Relaxed point defects in YPa3N6 (Ia-3)

Each is one defect in a periodic cell, named by the atoms that it adds and removes. Nearby atoms may have rearranged, and its site needn't be the most stable one. Unless it was free, the lattice is the bulk crystal's, which may come from another functional.

One N vacancy (N47Pa24Y8, net moment 0.3 μB), relaxed in r2SCAN:
79
Lattice="0 0 -10.8267 0 10.8267 0 10.8267 10.8267 -10.8267" pbc="T T T"
Pa 10.82 18.948 -21.338
N 9.639 12.396 -20.411
N 9.587 17.431 -20.085
Pa 10.508 10.827 -18.949
Y 8.125 18.938 -18.946
N 9.587 15.047 -17.806
N 9.634 20.09 -17.476
N 9.274 12.066 -17.428
N 6.976 17.472 -17.427
Pa 8.122 10.521 -16.242
Pa 8.128 15.932 -16.242
Pa 5.464 13.562 -15.878
Pa 10.815 18.937 -15.925
N 4.218 6.988 -15.001
N 6.613 9.272 -15.014
N 6.985 12.087 -15.026
N 9.637 14.674 -15.003
N 9.255 17.478 -15.044
N 4.184 12.021 -14.764
N 9.588 9.635 -14.671
N 6.654 15.04 -14.666
Pa 5.096 5.419 -13.527
Y 2.705 8.113 -13.524
Y 8.118 8.122 -13.535
Pa 5.726 10.832 -13.539
Y 8.128 13.536 -13.518
Pa 10.509 16.242 -13.53
N 4.172 9.645 -12.399
N 9.589 12.025 -12.393
N 6.651 17.435 -12.397
N 6.598 12.396 -12.058
N 4.214 14.669 -12.063
N 9.629 17.81 -12.062
N 3.849 6.654 -12.024
N 6.979 9.594 -12.038
N 1.574 12.063 -12.014
N 9.259 15.004 -12.013
Pa 5.422 8.123 -11.15
Pa 10.822 13.534 -11.146
Pa 2.706 5.108 -10.837
Pa 2.703 10.509 -10.821
Pa 8.119 11.137 -10.83
Pa 8.114 16.555 -10.821
Pa 5.407 13.53 -10.495
N 1.199 3.842 -9.584
N 1.566 6.656 -9.63
N 6.602 6.977 -9.588
N 4.202 9.24 -9.596
N 9.257 9.589 -9.632
N 6.969 15 -9.618
N 3.868 12.042 -9.548
N 4.157 4.218 -9.257
N 1.234 9.642 -9.258
N 6.66 12.013 -9.256
Y 2.638 2.75 -8.184
Pa 5.176 10.739 -8.201
Pa 0.307 5.428 -8.117
Y 2.691 8.13 -8.116
Y 8.107 13.523 -8.108
Pa 5.717 16.241 -8.115
N 4.175 6.637 -6.976
N 6.66 9.607 -6.999
N 1.286 12.029 -6.973
N 1.571 4.18 -6.618
N 1.196 6.987 -6.648
N 3.858 9.668 -6.614
N 6.583 14.657 -6.634
Pa 0.005 2.716 -5.729
Pa 5.414 8.127 -5.724
Pa 2.712 5.732 -5.416
Pa 2.63 11.088 -5.389
N 1.19 1.539 -4.175
N 3.869 4.166 -4.225
N 1.574 9.576 -4.209
N 1.238 6.602 -3.847
Pa 0.3 10.817 -2.686
Y 2.71 13.527 -2.713
N 1.24 4.212 -1.574
N 1.196 9.257 -1.233
